Relaxed point defects in CaSbO3 (R3)

Each is one defect in a periodic cell, named by the atoms that it adds and removes. Nearby atoms may have rearranged, and its site needn't be the most stable one. Unless it was free, the lattice is the bulk crystal's, which may come from another functional.

One Ca vacancy (Ca11O36Sb12, charge -2), loosely relaxed in r2SCAN:
59
Lattice="-2.8174 8.1332 -5.2289 -5.6348 6.5066 5.2289 5.6348 6.5066 5.2289" pbc="T T T"
Sb -2.761 11.299 -2.112
O -1.839 6.033 -1.313
O -1.497 9.943 -1.342
O -2.061 13.031 -1.273
O 1 10.97 -1.214
O 0.583 8.223 -1.109
O -4.569 11.019 -1.142
Ca 0.003 3.249 -0.433
Ca -5.645 13.047 -0.404
Ca 0.022 12.929 -0.241
Sb -2.844 14.589 0.005
Sb -2.796 4.984 0.139
Sb -5.514 9.724 0.132
Sb -0.123 9.686 0.13
O -6.766 14.591 0.89
O -0.819 1.54 0.97
O -1.103 4.748 1.025
O 1.945 13.238 1.003
O -3.819 13.26 1.026
O -1.18 14.491 1.033
O 1.544 9.593 1.146
O -6.251 11.247 1.113
O -0.82 11.219 1.051
O -1.069 8.307 1.225
O -3.864 9.536 1.233
O -3.452 6.508 1.26
Ca -5.623 16.285 1.89
Ca 0.107 6.402 1.99
Ca 2.832 11.365 1.981
Ca -2.832 11.502 2.027
Ca -0.041 16.304 1.957
Sb -2.793 8.122 2.389
Sb 2.844 8.108 3.113
Sb -5.709 13.055 3.101
Sb -2.842 17.863 3.097
Sb 0.036 13.116 3.151
O -1.403 6.48 3.793
O -4.981 7.747 3.796
O -2.098 10.195 3.833
O 1.025 7.765 3.924
O -4.442 11.686 3.919
O 0.569 14.886 3.89
O 3.893 6.576 3.953
O 3.343 9.888 4
O -1.808 12.868 3.973
O -1.563 16.553 4.024
O 1.221 11.725 4.119
Ca -0.005 9.76 4.826
Ca -2.812 14.724 4.966
Sb 5.599 6.554 5.232
Sb -2.763 11.394 5.253
O -0.74 8.013 6.149
O -3.781 10.009 6.18
O -3.465 12.905 6.247
O 1.845 10.126 6.336
O -1.122 11.206 6.269
O -0.887 14.86 6.251
Ca -0.066 12.961 7.214
O 0.592 11.487 9.127

One Ca vacancy (Ca11O36Sb12, charge -3, atomic moments summing to 0.9 μB), loosely relaxed in r2SCAN:
59
Lattice="-2.8174 8.1332 -5.2289 -5.6348 6.5066 5.2289 5.6348 6.5066 5.2289" pbc="T T T"
Sb -2.71 11.353 -2.164
O -1.824 5.998 -1.35
O -1.555 9.913 -1.337
O 0.931 11.033 -1.254
O -4.484 11.116 -1.305
O 0.589 8.273 -1.141
Ca -5.638 13.012 -0.451
Ca 0.013 3.233 -0.421
Ca 0.024 12.955 -0.233
Sb -0.034 0.043 0.023
Sb -2.833 14.588 0.026
Sb -2.78 4.988 0.138
Sb -0.131 9.674 0.094
Sb -5.514 9.727 0.285
O -6.762 14.545 0.901
O -0.816 1.529 1.008
O -1.069 4.767 0.996
O -0.832 11.216 0.989
O -3.82 13.233 1.005
O 1.927 13.246 1.022
O 1.536 9.621 1.122
O -1.18 14.487 1.087
O -3.424 6.497 1.268
O -1.048 8.32 1.259
O -6.233 11.371 1.308
O -3.829 9.487 1.402
Ca -5.645 16.234 1.927
Ca 0.117 6.424 1.998
Ca 2.783 11.36 2.003
Ca -2.81 11.49 1.983
Ca -0.028 16.309 2.078
Sb -2.728 8.13 2.486
Sb -5.705 12.971 3.004
Sb 2.831 8.102 3.105
Sb -0.01 13.041 3.104
Sb -2.917 17.902 3.078
O -1.389 6.462 3.817
O -4.958 7.748 3.839
O -1.999 10.192 3.76
O -4.44 11.592 3.838
O 3.91 6.593 3.947
O -1.901 12.875 3.888
O 0.416 14.766 3.895
O 0.798 4.954 3.955
O 1.01 7.776 3.985
O 3.379 9.848 3.977
O -1.721 16.64 4.029
O 1.255 11.679 4.094
Ca 0.024 9.757 4.884
Ca -2.82 14.742 4.947
Sb -2.753 11.397 5.162
O -3.674 9.947 6.066
O -0.757 7.994 6.185
O -1.094 11.335 6.156
O -3.523 12.872 6.158
O 1.895 10.107 6.336
O -0.991 14.901 6.423
Ca -0.017 12.986 7.235
O 0.579 11.504 9.146

One Sb vacancy (Ca12O36Sb11, charge -1), loosely relaxed in r2SCAN:
59
Lattice="-2.8174 8.1332 -5.2289 -5.6348 6.5066 5.2289 5.6348 6.5066 5.2289" pbc="T T T"
Sb -2.881 8.159 -5.016
O -3.433 9.634 -3.882
Sb -2.808 11.449 -2.133
O -1.726 6.176 -1.672
O -1.647 9.927 -1.463
O 0.733 11.197 -1.496
O -4.566 11.003 -1.196
O -2.183 12.898 -0.855
Ca -5.757 13.001 -0.67
Ca 0.19 3.354 -0.531
Ca -2.775 8.047 -0.502
Sb -0.062 9.757 -0.147
Ca -0.073 13.014 -0.117
Sb -2.968 14.545 0.129
Sb -5.599 9.792 0.176
O -0.912 8.305 0.75
O 1.655 9.702 0.719
O -1.068 4.72 0.832
O -3.39 6.349 0.893
O 2.045 6.47 1.019
O -0.776 11.14 0.976
O -3.961 9.396 1.077
O 1.852 13.233 1.13
O -6.175 11.494 1.207
O -6.691 14.19 1.19
O -4.069 13.228 1.268
O -1.38 14.481 1.263
Ca -5.79 16.265 1.717
Ca -0.23 6.573 1.925
Ca 2.841 11.283 1.888
Ca -2.822 11.103 2.032
Ca -0.07 16.257 2.078
Sb -5.635 13.034 2.606
Sb -3.076 18.097 2.903
Sb 2.797 8.029 3.106
Sb -0.011 12.98 3.194
O -5.047 14.78 3.534
O -4.527 11.763 3.578
O -1.436 6.344 3.905
O 3.467 9.857 3.879
O 1.299 11.522 3.872
O 0.985 7.656 3.979
O 0.629 14.701 3.96
O -2.064 10.345 4.083
O -1.415 16.57 4.126
O 3.858 6.785 4.242
O -4.718 7.692 4.253
O -1.518 12.902 4.499
Ca -0.007 9.635 4.743
Ca -2.824 14.733 4.766
Sb 2.85 11.28 5.222
Sb -2.607 11.498 5.525
O -0.877 8.05 6.124
O 1.86 9.944 6.206
O -3.771 10.162 6.29
O -1.007 15.075 6.492
O -1.01 11.283 6.709
Ca 0.442 13.421 7.333
O 0.429 11.584 9.145

One Sb vacancy (Ca12O36Sb11, charge -3), loosely relaxed in r2SCAN:
59
Lattice="-2.8174 8.1332 -5.2289 -5.6348 6.5066 5.2289 5.6348 6.5066 5.2289" pbc="T T T"
Sb -2.739 11.36 -2.162
O -1.591 9.743 -1.46
O 0.604 11.3 -1.55
O -4.518 11.005 -1.297
O -1.991 5.942 -1.243
O -2.182 12.95 -0.968
Ca -5.838 12.975 -0.687
Ca 0.024 3.353 -0.525
Ca -2.7 7.97 -0.306
Sb 0.041 9.778 -0.175
Ca -0.087 13.005 -0.066
Sb -5.538 9.772 0.124
Sb -2.953 14.55 0.105
O -0.682 8.248 0.743
O 1.73 9.98 0.753
O -6.793 14.428 0.82
O -0.836 11.105 0.894
O -3.867 9.469 0.996
O -1.149 4.579 1.071
O 2.051 6.383 1.099
O -6.132 11.397 1.067
O 1.874 13.307 1.095
O -0.705 1.59 1.186
O -3.411 6.325 1.15
O -1.343 14.536 1.175
O -3.897 13.229 1.348
Ca -5.809 16.261 1.695
Ca -0.228 6.483 2.005
Ca -2.773 11.111 1.966
Ca 2.973 11.464 1.986
Ca -0.059 16.264 2.045
Sb -5.334 13.172 2.824
Sb -3.179 18.079 2.868
Sb 2.743 8.046 3.107
Sb -0.023 12.961 3.257
O -4.677 15.03 3.659
O -4.224 11.791 3.798
O 0.92 7.679 3.92
O -5.088 7.815 3.942
O -1.909 10.412 3.94
O -1.486 6.334 3.958
O 3.335 9.778 3.999
O 1.131 11.524 4.03
O 0.767 14.619 4.006
O -1.309 16.384 4.019
O 3.711 6.706 4.181
O -1.508 12.967 4.587
Ca -0.012 9.633 4.767
Ca -2.735 14.82 5.02
Sb 5.519 6.606 5.299
Sb 2.795 11.307 5.348
Sb -2.714 11.48 5.338
O -3.761 10.033 6.043
O -0.898 8.026 6.114
O 1.757 9.96 6.299
O -0.929 15.083 6.48
O -1.099 11.157 6.607
Ca 0.216 13.253 7.219
O 0.35 11.59 9.036

One Sb vacancy (Ca12O36Sb11, charge -5), loosely relaxed in r2SCAN:
59
Lattice="-2.8174 8.1332 -5.2289 -5.6348 6.5066 5.2289 5.6348 6.5066 5.2289" pbc="T T T"
Sb -2.945 11.465 -2.197
O -1.949 9.94 -1.569
O -2.064 6.215 -1.46
O -4.788 11.198 -1.35
O -2.068 12.806 -0.89
Ca 0.097 3.295 -0.351
Ca -5.696 13.135 -0.377
Ca -2.856 8.168 -0.343
Ca 0.088 12.855 -0.299
Sb -5.655 9.811 -0.014
Sb -0.054 0.1 0.053
Sb -2.82 14.438 0.164
Sb -0.033 9.785 0.373
O -1.12 4.914 0.777
O -3.623 6.339 0.848
O -6.376 11.338 0.934
O -4.012 9.649 1.01
O 1.943 13.227 0.98
O -6.791 14.613 0.998
O -0.814 1.584 1.072
O 2.098 6.431 1.071
O -1.142 14.381 1.133
O -1.085 8.389 1.197
O 1.709 9.482 1.257
O -3.848 13.159 1.29
O -0.622 11.446 1.657
Ca 2.88 11.373 1.916
Ca -0.134 6.54 2.018
Ca -0.072 16.214 1.982
Ca -5.647 16.314 2.097
Ca -2.852 11.13 2.167
Sb -2.717 18.094 2.861
Sb -0.018 12.849 3.034
Sb -5.545 13 2.96
Sb 2.849 8.067 3.062
O -4.458 17.804 3.607
O 3.579 9.95 3.772
O 1.171 11.322 3.806
O 1.043 7.647 3.944
O -5.015 7.839 3.937
O -4.974 14.668 3.857
O 0.663 15.017 3.911
O -1.66 16.492 3.925
O -1.311 6.306 3.961
O -4.367 11.651 3.951
O -1.804 12.787 4.015
O 3.874 6.595 4.069
O -2.095 10.134 4.081
Ca -0.047 9.582 4.813
Ca -2.848 14.695 4.841
Sb 2.813 11.381 5.1
Sb -2.703 11.427 5.388
O 2.007 9.872 5.996
O -0.996 14.949 6.205
O -0.721 7.904 6.271
O -3.728 10.073 6.355
O -1.001 11.357 6.373
Ca 0.177 13.267 7.224
O 0.649 11.646 9.087

One Sb vacancy (Ca12O36Sb11, charge -2, atomic moments summing to 0.9 μB), loosely relaxed in r2SCAN:
59
Lattice="-2.8174 8.1332 -5.2289 -5.6348 6.5066 5.2289 5.6348 6.5066 5.2289" pbc="T T T"
Sb -2.793 11.405 -2.163
O -1.762 6.089 -1.465
O -1.62 9.87 -1.453
O 0.749 11.192 -1.493
O -4.572 11.019 -1.234
O -2.169 12.97 -1.015
Ca -5.77 13 -0.576
Ca 0.106 3.298 -0.472
Ca -2.767 8.05 -0.425
Ca -0.066 13.009 -0.18
Sb -0.023 9.758 -0.117
Sb -2.768 4.819 0.013
Sb -5.589 9.78 0.141
Sb -2.945 14.537 0.14
Sb 2.73 14.7 0.138
O -0.875 8.315 0.801
O 1.672 9.776 0.811
O -0.807 11.17 0.93
O -1.087 4.688 0.951
O -3.398 6.364 0.955
O -3.93 9.439 1.02
O -6.799 14.332 1.045
O 2.063 6.443 1.066
O 1.832 13.269 1.094
O -0.715 1.56 1.217
O -6.155 11.405 1.202
O -1.312 14.477 1.199
O -3.966 13.194 1.296
Ca -5.751 16.244 1.759
Ca 2.868 11.372 1.92
Ca -0.234 6.563 2.006
Ca -2.793 11.083 2.03
Ca -0.086 16.284 2.051
Sb -5.528 13.013 2.801
Sb -3.072 18.087 2.871
Sb 2.77 8.054 3.093
Sb -0.015 12.993 3.158
O -4.924 14.853 3.679
O -4.381 11.723 3.777
O 3.447 9.864 3.909
O 1.273 11.557 3.897
O 0.657 14.705 3.942
O -1.472 6.378 3.979
O 0.966 7.685 3.961
O -2.01 10.309 4.04
O 3.807 6.73 4.144
O -4.894 7.745 4.077
O -1.418 16.54 4.087
O -1.607 12.898 4.376
Ca 0.002 9.662 4.774
Ca -2.787 14.763 4.88
Sb -2.69 11.476 5.418
O -0.826 8.03 6.184
O 1.842 9.986 6.214
O -3.761 10.085 6.231
O -0.973 15.007 6.413
O -1.052 11.241 6.613
Ca 0.334 13.308 7.279
O 0.428 11.568 9.105

One Sb vacancy (Ca12O36Sb11, charge -4, atomic moments summing to 0.8 μB), loosely relaxed in r2SCAN:
59
Lattice="-2.8174 8.1332 -5.2289 -5.6348 6.5066 5.2289 5.6348 6.5066 5.2289" pbc="T T T"
Sb -2.869 11.421 -2.193
O -1.97 6.17 -1.395
O -1.771 9.973 -1.409
O -4.738 11.071 -1.359
O -2.07 12.951 -1.056
Ca 0.097 3.297 -0.37
Ca -5.705 13.08 -0.43
Ca -2.814 8.125 -0.334
Ca 0.041 12.938 -0.255
Sb -0.043 0.108 0.078
Sb -2.859 14.479 0.138
Sb -0.024 9.749 0.225
O -1.116 4.815 0.884
O -3.539 6.372 0.939
O -6.392 11.304 0.927
O -4.01 9.592 0.957
O 1.925 13.279 1.028
O -6.772 14.566 0.987
O -0.749 1.588 1.145
O 2.066 6.424 1.057
O -1.039 8.366 1.108
O -1.187 14.435 1.119
O 1.701 9.589 1.153
O -3.831 13.128 1.231
O -0.69 11.293 1.264
Ca -0.069 16.254 1.947
Ca -0.151 6.53 2.048
Ca 2.859 11.413 1.951
Ca -5.639 16.284 2.013
Ca -2.819 11.091 2.107
Sb -5.519 12.98 2.928
Sb -2.824 18.065 2.902
Sb 2.823 8.079 3.081
Sb -0.026 12.995 3.079
O 3.501 9.92 3.849
O -4.953 14.681 3.802
O -4.557 17.73 3.765
O 1.018 7.714 3.947
O 1.174 11.493 3.882
O -4.346 11.641 3.92
O 0.644 14.807 3.892
O -1.594 16.433 3.886
O -1.38 6.36 3.969
O -5.01 7.828 3.952
O 3.84 6.679 4.128
O -2.058 10.19 4.059
O -1.765 12.837 4.075
Ca -0.036 9.643 4.819
Ca -2.857 14.7 4.868
Sb 2.827 11.391 5.184
Sb -0.036 16.276 5.217
Sb -2.711 11.436 5.389
O 1.928 9.942 6.101
O -0.981 14.912 6.209
O -0.741 7.942 6.257
O -3.729 10.055 6.327
O -1.039 11.333 6.447
Ca 0.202 13.251 7.242
O 0.583 11.615 9.099

One O vacancy (Ca12O35Sb12, charge +2), loosely relaxed in r2SCAN:
59
Lattice="-2.8174 8.1332 -5.2289 -5.6348 6.5066 5.2289 5.6348 6.5066 5.2289" pbc="T T T"
Sb -2.781 11.38 -2.162
O -1.411 10.025 -1.329
O -4.573 11.008 -1.264
O -1.824 6.009 -1.203
Ca -2.845 8.075 -0.425
Ca -5.568 13.016 -0.418
Ca -0.048 3.275 -0.28
Ca -0.039 13.012 -0.328
Sb -5.6 9.81 0.078
Sb -0.1 9.611 0.179
Sb -2.814 14.647 0.15
O 1.697 9.781 0.79
O 1.954 13.105 0.763
O -6.744 14.472 0.916
O -0.701 1.43 0.999
O -3.912 9.557 1.014
O -0.735 11.229 1.022
O -3.572 6.459 1.052
O -1.017 8.225 1.084
O -6.253 11.339 1.091
O -3.814 13.306 1.122
O -1.11 14.447 1.066
O -1.291 4.612 1.258
Ca -5.623 16.192 1.838
Ca 0.058 16.244 1.947
Ca 0.013 6.405 2.019
Ca -2.861 11.388 1.976
Ca 2.856 11.383 1.956
Sb -2.655 18.035 2.899
Sb -2.86 8.135 3.071
Sb 2.803 8.117 3.101
Sb -5.654 12.988 3.081
Sb 0.006 12.985 3.102
O -1.469 16.644 3.833
O 4.011 6.667 3.856
O 1.006 7.703 3.946
O -4.743 7.862 3.897
O -1.816 12.672 3.942
O 0.585 14.766 3.921
O -5.029 14.876 3.925
O 0.57 4.988 3.985
O -1.553 6.786 4.01
O -2.267 9.934 3.956
O -4.423 11.637 3.991
O 1.218 11.555 4.026
O 3.247 9.771 4.299
Ca -2.787 14.726 4.731
Ca -0.061 9.717 4.765
Sb -5.599 6.481 5.19
Sb -2.796 11.422 5.352
Sb 2.724 11.374 5.449
O -1.035 14.99 6.196
O -0.605 8.098 6.326
O -3.783 10.067 6.336
O -1.076 11.22 6.25
O -3.473 12.999 6.276
O 1.544 10.061 6.614
Ca -0.066 13.128 7.102
O 0.805 11.657 8.908

One O vacancy (Ca12O35Sb12, charge +4), loosely relaxed in r2SCAN:
59
Lattice="-2.8174 8.1332 -5.2289 -5.6348 6.5066 5.2289 5.6348 6.5066 5.2289" pbc="T T T"
Sb -2.79 8.145 -4.87
Sb -2.848 11.304 -2.077
O -1.783 6.081 -1.306
O -1.572 10.071 -1.076
O 0.454 8.263 -1.014
O 1.086 10.935 -1.008
O -4.595 10.986 -1.046
Ca -2.846 8.109 -0.565
Ca -5.631 13.077 -0.395
Ca 0.049 13.069 -0.425
Sb -2.784 4.883 0.105
Sb -5.627 9.74 0.291
Sb -0.039 9.732 0.289
O -1.115 14.574 0.84
O -1.09 4.438 0.89
O -3.754 13.331 0.875
O -3.25 6.549 1.191
O 2.221 6.616 1.164
O -3.879 9.35 1.248
O -1.236 8.37 1.253
O 1.706 9.32 1.332
O -6.161 11.313 1.293
O -0.546 11.306 1.278
O 1.766 13.315 1.293
O -6.719 14.388 1.309
Ca -0.033 6.322 1.791
Ca -5.516 16.344 1.927
Ca -2.837 11.446 1.957
Ca 2.837 11.372 1.987
Ca -0.265 16.332 2.04
Sb -2.708 8.133 2.694
Sb 2.727 8.097 2.697
Sb -5.626 13.05 3.045
Sb -0.012 13.031 3.069
Sb -2.854 17.963 3.232
O 3.826 6.779 3.539
O -1.588 6.73 3.622
O -4.363 7.773 3.579
O 0.967 7.755 3.585
O -2.186 9.781 3.616
O 3.296 9.731 3.701
O 0.603 4.959 3.771
O 1.284 11.775 4.025
O -1.856 12.606 3.982
O -4.363 11.689 4.056
O 0.468 14.808 4.143
O -1.572 16.618 4.133
O -2.339 19.701 4.154
Ca -5.534 9.672 4.49
Ca -0.01 9.788 4.697
Ca -2.834 14.667 4.682
Sb 0.017 6.556 5.112
Sb -2.83 11.448 5.387
O -0.674 8.076 6.065
O -3.846 10.033 6.232
O 1.778 10.114 6.276
O -1.15 11.153 6.259
O -1.234 14.949 6.481
Ca 0.016 12.99 7.244

One O vacancy (Ca12O35Sb12, charge -2), loosely relaxed in r2SCAN:
59
Lattice="-2.8174 8.1332 -5.2289 -5.6348 6.5066 5.2289 5.6348 6.5066 5.2289" pbc="T T T"
Sb -2.821 8.161 -4.936
Sb -2.946 11.283 -2.364
O 0.674 11.097 -1.455
O -1.687 9.825 -1.367
O -4.659 11.127 -1.265
O -1.675 5.392 -0.992
Ca -0.022 3.611 -0.557
Ca -0.111 13.034 -0.455
Ca -5.68 13.093 -0.46
Ca -2.727 7.899 -0.373
Sb -0.034 9.812 -0.09
Sb -5.526 9.745 -0.009
Sb -2.978 14.728 0.403
O -3.78 6.245 0.839
O -0.795 8.253 0.792
O 1.681 9.752 0.796
O -3.826 9.555 0.946
O -6.295 11.251 0.941
O -0.77 11.281 0.978
O 1.882 13.11 1.093
O -6.671 14.445 1.235
O -4.133 13.317 1.405
O -3.422 16.427 1.452
O -1.365 4.69 1.648
O -0.751 14.202 1.565
Ca -2.818 11.42 1.854
Ca -5.747 16.46 1.9
Ca 2.853 11.279 1.995
Ca 0.066 16.281 1.956
Ca 0.145 6.527 2.052
Sb -5.568 13.238 2.872
Sb -2.771 17.821 2.919
Sb -2.896 8.244 2.986
Sb 0.038 13.12 2.981
Sb 2.871 8.391 3.4
O 0.566 4.726 3.705
O -4.698 8.31 3.655
O -2.2 10.007 3.718
O -4.293 11.74 3.744
O -1.866 12.806 3.749
O -4.842 14.935 3.656
O 3.753 6.67 3.758
O 0.805 14.924 3.775
O -1.514 16.433 3.763
O 1.048 7.805 3.858
O 1.675 10.644 3.96
O -1.755 7.087 4.43
Ca -0.115 9.676 4.726
Ca -2.801 14.732 4.835
Sb -2.805 11.526 5.13
O 3.54 9.147 5.179
Sb 2.747 11.112 5.56
O -3.842 10.148 6.05
O -1.124 11.27 6.044
O -0.856 14.825 6.038
O -3.514 13.002 6.149
O 1.54 9.968 6.689
Ca -0.139 13.041 7.277
O 0.744 12.004 9.24

One O vacancy (Ca12O35Sb12, charge -4), loosely relaxed in r2SCAN:
59
Lattice="-2.8174 8.1332 -5.2289 -5.6348 6.5066 5.2289 5.6348 6.5066 5.2289" pbc="T T T"
Sb -2.807 8.078 -4.983
Sb -2.941 11.309 -2.247
O -2.024 6.444 -1.607
O -4.772 11.281 -1.404
O 0.74 10.997 -1.291
O -1.692 9.976 -1.162
Ca -0.066 12.999 -0.598
Ca -5.564 13.141 -0.414
Ca -2.864 8.125 -0.29
Ca 0.126 3.313 -0.152
Sb -0.027 9.781 0.069
Sb -2.806 14.693 0.348
Sb -2.773 4.786 0.393
O -6.515 11.269 0.769
O 1.716 9.579 0.855
O -4.009 9.833 0.888
O 1.786 13.007 0.865
O -0.887 8.349 1.019
O -3.583 6.408 1.1
O -1.036 14.326 1.085
O -0.74 11.361 1.182
O -3.806 13.29 1.24
O -1.054 4.782 1.424
O -6.566 14.333 1.374
O -3.366 16.406 1.621
Ca 2.77 11.289 1.901
Ca 0.024 16.151 1.929
Ca -2.982 11.368 2.08
Ca -5.634 16.338 2.105
Ca 0.183 6.632 2.165
Sb -0.028 12.684 2.809
Sb -5.845 13.141 2.908
Sb -2.916 8.278 2.985
Sb -2.71 17.816 2.956
Sb 3.191 8.358 3.399
O 0.996 11.179 3.51
O 3.931 6.563 3.665
O 1.333 7.966 3.727
O -1.566 16.286 3.712
O 0.562 4.789 3.809
O -1.893 6.838 3.774
O -4.699 8.137 3.815
O -1.828 12.508 3.843
O -5.098 14.794 3.846
O 0.892 15.13 3.755
O -4.232 11.335 4.07
O -2.055 9.733 4.186
Ca 0.099 9.639 4.838
Ca -2.823 14.54 4.784
Sb 0.003 16.286 5.103
O 3.72 8.784 5.243
Sb -2.732 11.319 5.348
O -0.859 14.787 5.98
O -1.003 11.196 6.242
O -3.41 12.901 6.26
O -3.719 10.036 6.475
O 1.629 10.007 6.715
Ca -0.028 13.039 7.26
O 0.849 11.962 9.271

One O vacancy (Ca12O35Sb12, charge +1, atomic moments summing to 0.8 μB), loosely relaxed in r2SCAN:
59
Lattice="-2.8174 8.1332 -5.2289 -5.6348 6.5066 5.2289 5.6348 6.5066 5.2289" pbc="T T T"
Sb -2.793 11.395 -2.172
O -1.523 10.109 -1.276
O -4.595 11.037 -1.274
O -1.862 6.099 -1.222
Ca -2.776 8.176 -0.406
Ca -5.569 13.009 -0.384
Ca -0.057 3.246 -0.266
Ca -0.035 12.983 -0.34
Sb -5.6 9.774 0.036
Sb -2.811 14.657 0.1
Sb 0.034 9.771 0.296
O 1.969 13.041 0.769
O -6.761 14.485 0.92
O -0.726 1.399 0.971
O -3.583 6.492 1.027
O -6.319 11.287 1.001
O -1.097 14.491 0.994
O -0.993 8.376 1.103
O -3.944 9.577 1.051
O -3.786 13.317 1.103
O -1.289 4.674 1.17
O 1.744 9.459 1.302
O -0.674 11.329 1.311
Ca -5.626 16.177 1.919
Ca 0.06 16.244 1.938
Ca -0.016 6.474 1.972
Ca -2.886 11.387 1.999
Ca 2.892 11.379 2.014
Sb -2.642 18.019 2.858
Sb 2.799 8.126 3.029
Sb -2.876 8.132 3.053
Sb -5.64 12.992 3.102
Sb -0.013 12.993 3.062
O -1.517 16.581 3.782
O 4.063 6.561 3.857
O 0.991 7.744 3.878
O -4.744 7.845 3.882
O -2.285 9.921 3.949
O -1.833 12.668 3.934
O -5.034 14.744 3.906
O 0.633 14.828 3.914
O 0.596 5.011 3.962
O -1.552 6.758 3.969
O -4.428 11.612 4.025
O 1.186 11.581 3.996
O 3.246 9.843 4.191
Ca -0.064 9.726 4.704
Ca -2.823 14.69 4.769
Sb -2.802 11.394 5.353
Sb 2.71 11.417 5.399
O -1.067 11.213 6.219
O -1.025 14.936 6.152
O -0.63 8.105 6.269
O -3.763 10.027 6.344
O -3.472 12.965 6.298
O 1.56 10.062 6.555
Ca -0.07 13.109 7.108
O 0.846 11.614 8.901
Sb 0.017 12.946 10.401

One O vacancy (Ca12O35Sb12, charge -3, atomic moments summing to 0.8 μB), loosely relaxed in r2SCAN:
59
Lattice="-2.8174 8.1332 -5.2289 -5.6348 6.5066 5.2289 5.6348 6.5066 5.2289" pbc="T T T"
Sb -2.804 7.988 -4.993
Sb -2.911 11.303 -2.231
O -1.95 6.36 -1.558
O 0.718 10.979 -1.285
O -4.673 11.269 -1.278
O -1.732 9.989 -1.142
Ca -0.067 12.981 -0.615
Ca -5.55 13.126 -0.39
Ca -2.855 8.085 -0.316
Ca 0.129 3.268 -0.138
Sb -5.596 9.781 -0.041
Sb -0.047 9.789 0.077
Sb -2.787 14.708 0.258
Sb -2.769 4.779 0.362
O 1.674 9.563 0.902
O -6.422 11.284 0.876
O 1.806 12.925 0.857
O -0.931 8.377 1.036
O -3.991 9.678 1.038
O -1.028 14.361 1.04
O -3.598 6.381 1.063
O -0.776 11.388 1.176
O -3.8 13.339 1.167
O -1.082 4.81 1.413
O -6.613 14.314 1.36
O -3.311 16.326 1.4
Ca 2.793 11.232 1.937
Ca -0.013 16.161 1.979
Ca 0.2 6.632 2.087
Ca -3.025 11.399 2.056
Ca -5.565 16.317 2.062
Sb -0.062 12.687 2.751
Sb -5.801 13.13 2.914
Sb -2.682 17.915 2.934
Sb -2.865 8.226 3.028
Sb 3.118 8.3 3.466
O 0.982 11.215 3.475
O 3.912 6.526 3.62
O 0.581 4.823 3.765
O 1.228 7.893 3.847
O -1.88 12.57 3.789
O 0.853 15.131 3.814
O -1.568 16.435 3.777
O -4.639 8.071 3.854
O -5.119 14.806 3.857
O -2.094 9.846 3.995
O -1.691 6.935 4.063
O -4.315 11.367 4.07
Ca 0.049 9.717 4.802
Ca -2.831 14.608 4.771
O 3.72 8.721 5.278
Sb -2.762 11.371 5.293
O -0.926 14.844 6.033
O -1.015 11.257 6.146
O -3.43 12.939 6.226
O -3.659 10.015 6.408
O 1.643 10.046 6.767
Ca -0.043 13.084 7.21
O 0.828 11.802 9.214

One interstitial Ca atom (Ca13O36Sb12, charge +2), loosely relaxed in r2SCAN:
61
Lattice="-2.8174 8.1332 -5.2289 -5.6348 6.5066 5.2289 5.6348 6.5066 5.2289" pbc="T T T"
Sb -2.799 8.108 -5.165
Sb -2.851 11.346 -2.137
O -1.804 6.064 -1.268
O -1.625 9.946 -1.303
O 0.857 11.193 -1.253
O -4.628 10.958 -1.22
Ca -2.824 8.088 -0.464
Ca -5.642 12.993 -0.453
Ca -0.003 3.212 -0.386
Sb -2.843 14.652 0.027
Sb -0.048 9.739 0.083
Sb -2.802 4.873 0.181
Sb -5.637 9.743 0.192
Ca -0.005 13.025 0.228
O -3.792 13.216 0.902
O -0.725 1.504 1.012
O -1.055 8.347 1.016
O 1.637 9.63 1.045
O -6.727 14.453 0.956
O -1.109 4.648 1.069
O -3.396 6.464 1.145
O -3.939 9.473 1.076
O -0.799 11.179 1.109
O -1.246 14.617 1.13
O -6.252 11.32 1.16
O 1.992 13.257 1.151
Ca -2.896 11.355 1.845
Ca -0.068 6.52 1.88
Ca -5.65 16.164 1.919
Ca 2.843 11.344 2.014
Ca 0 16.289 2.012
Ca 2.813 4.868 2.651
Sb -2.787 8.095 2.968
Sb -5.66 13.004 3.005
Sb 2.781 8.152 3.121
Sb -2.809 17.84 3.118
Sb -0.006 13.013 3.182
O -1.523 6.624 3.798
O -2.12 9.977 3.811
O -4.424 11.529 3.814
O 0.817 5.027 3.925
O -4.741 7.711 3.883
O 0.954 7.809 3.931
O -1.892 12.748 3.895
O -5.034 14.849 3.946
O 3.935 6.549 3.962
O 3.348 9.867 4.025
O 0.539 14.753 4.025
O 1.216 11.673 4.104
O -1.576 16.532 4.063
Ca -0.002 9.763 4.916
Ca -2.855 14.659 4.926
Sb -2.825 11.368 5.052
O -0.83 8.029 6.139
O -3.699 10.013 6.206
O -1.22 11.32 6.23
O -3.576 12.792 6.201
O -1.017 14.897 6.347
O 1.806 10.062 6.399
Ca 0.083 13.043 7.161
O 0.576 11.478 9.135
